Relaxed structures: Pm-3m SrTl(110) on P-4m2 InGaP2(100) [zincblende (110)]

1 cell of SrTl(110) on 1 of InGaP2(100), with [001] along [010]; the film is strained by +0.1% and −1.2% in the plane and +0.6% along its normal. The learned potential PET-MAD placed the film on the substrate, for up to three pairs of terminations. DFT then relaxed up to 6 Å on each side of the interface, with the rest of the substrate held and the rest of the film rigid, and the same atoms of each slab alone.

The interface (6 Ga, 6 In, 12 P, 5 Sr and 5 Tl atoms), relaxed in r2SCAN+rVV10:
34
Lattice="3.9847 0 0 0 5.7092 0 0 0 50.4" pbc="T T F"
P 3.98 1.449 7.194
Ga 1.989 2.497 7.888
In 0.002 0.016 9.331
P 1.992 4.179 9.506
P 0.002 1.523 11.415
Ga 1.995 2.837 11.479
In 0 0 13.438
P 1.992 4.161 13.438
P 0 1.548 15.43
Ga 1.992 2.855 15.43
In 0 0 17.422
P 1.992 4.161 17.422
P 0 1.548 19.415
Ga 1.992 2.855 19.415
In 0 0 21.407
P 1.992 4.161 21.407
P 0 1.548 23.399
Ga 1.992 2.855 23.399
In 3.982 0 25.412
P 1.99 4.166 25.36
Ga 1.988 2.884 27.343
P 3.98 1.569 27.406
P 1.985 4.106 29.334
In 3.978 0.065 29.441
Sr 3.974 3.081 31.436
Tl 1.98 0.324 31.981
Tl 1.977 3.253 34.371
Sr 3.969 0.404 34.678
Tl 1.976 0.422 37.463
Sr 3.969 3.277 37.463
Sr 3.966 0.423 40.276
Tl 1.979 3.281 40.446
Tl 1.974 0.439 43.075
Sr 3.967 3.287 43.277

The slab of P-4m2 InGaP2(100) [zincblende (110)] alone (6 Ga, 6 In and 12 P atoms), relaxed in r2SCAN+rVV10:
24
Lattice="3.9847 0 0 0 5.7092 0 0 0 35.84" pbc="T T F"
P 3.98 1.449 6.747
Ga 1.989 2.497 7.441
In 0.002 0.016 8.883
P 1.992 4.179 9.058
P 0.002 1.523 10.967
Ga 1.995 2.837 11.032
In 0 0 12.99
P 1.992 4.161 12.99
P 0 1.548 14.983
Ga 1.992 2.855 14.983
In 0 0 16.975
P 1.992 4.161 16.975
P 0 1.548 18.967
Ga 1.992 2.855 18.967
In 0 0 20.959
P 1.992 4.161 20.959
P 0 1.548 22.952
Ga 1.992 2.855 22.952
In 3.984 5.699 24.934
P 1.992 4.138 24.952
P 3.984 1.543 26.961
Ga 1.991 2.861 26.993
In 3.982 5.316 28.538
P 1.99 3.954 29.095

The strained slab of Pm-3m SrTl(110) alone (5 Sr and 5 Tl atoms), relaxed in r2SCAN+rVV10:
10
Lattice="3.9847 0 0 0 5.7092 0 0 0 25.6" pbc="T T F"
Sr 3.963 3.217 6.974
Tl 1.972 0.369 7.176
Tl 1.98 3.224 9.812
Sr 3.965 0.367 9.996
Tl 1.973 0.362 12.812
Sr 3.966 3.217 12.812
Sr 3.963 0.363 15.626
Tl 1.976 3.221 15.795
Tl 1.971 0.379 18.425
Sr 3.964 3.228 18.626

The interface (6 Ga, 6 In, 12 P, 5 Sr and 5 Tl atoms), relaxed in r2SCAN+rVV10:
34
Lattice="3.9847 0 0 0 5.7092 0 0 0 50.4" pbc="T T F"
P 1.987 3.951 7.306
In 3.978 5.305 7.873
P 0.001 1.534 9.446
Ga 1.994 2.845 9.416
P 1.992 4.134 11.445
In 0.001 5.697 11.478
P 0 1.548 13.447
Ga 1.992 2.855 13.447
In 0 0 15.439
P 1.992 4.161 15.439
P 0 1.548 17.431
Ga 1.992 2.855 17.431
In 0 0 19.424
P 1.992 4.161 19.424
P 0 1.548 21.416
Ga 1.992 2.855 21.416
In 0 0 23.408
P 1.992 4.161 23.408
P 3.983 1.54 25.406
Ga 1.991 2.839 25.391
P 1.989 4.151 27.379
In 3.982 5.695 27.396
P 3.979 1.473 29.438
Ga 1.987 2.923 29.405
Sr 1.983 0.274 31.392
Tl 3.972 3.241 31.876
Tl 3.97 0.534 34.325
Sr 1.977 3.39 34.605
Sr 1.976 0.561 37.4
Tl 3.969 3.416 37.4
Sr 1.974 3.417 40.214
Tl 3.972 0.566 40.383
Tl 3.966 3.433 43.013
Sr 1.975 0.572 43.214

The slab of P-4m2 InGaP2(100) [zincblende (110)] alone (6 Ga, 6 In and 12 P atoms), relaxed in r2SCAN+rVV10:
24
Lattice="3.9847 0 0 0 5.7092 0 0 0 35.84" pbc="T T F"
P 1.987 3.951 6.751
In 3.978 5.305 7.317
P 0.001 1.534 8.89
Ga 1.994 2.845 8.861
P 1.992 4.134 10.89
In 0.001 5.697 10.922
P 0 1.548 12.891
Ga 1.992 2.855 12.891
In 0 0 14.884
P 1.992 4.161 14.884
P 0 1.548 16.876
Ga 1.992 2.855 16.876
In 0 0 18.868
P 1.992 4.161 18.868
P 0 1.548 20.86
Ga 1.992 2.855 20.86
In 0 0 22.853
P 1.992 4.161 22.853
Ga 1.991 2.838 24.812
P 3.984 1.521 24.886
P 1.989 4.18 26.787
In 3.982 0.019 26.972
Ga 1.988 2.477 28.389
P 3.98 1.444 29.107
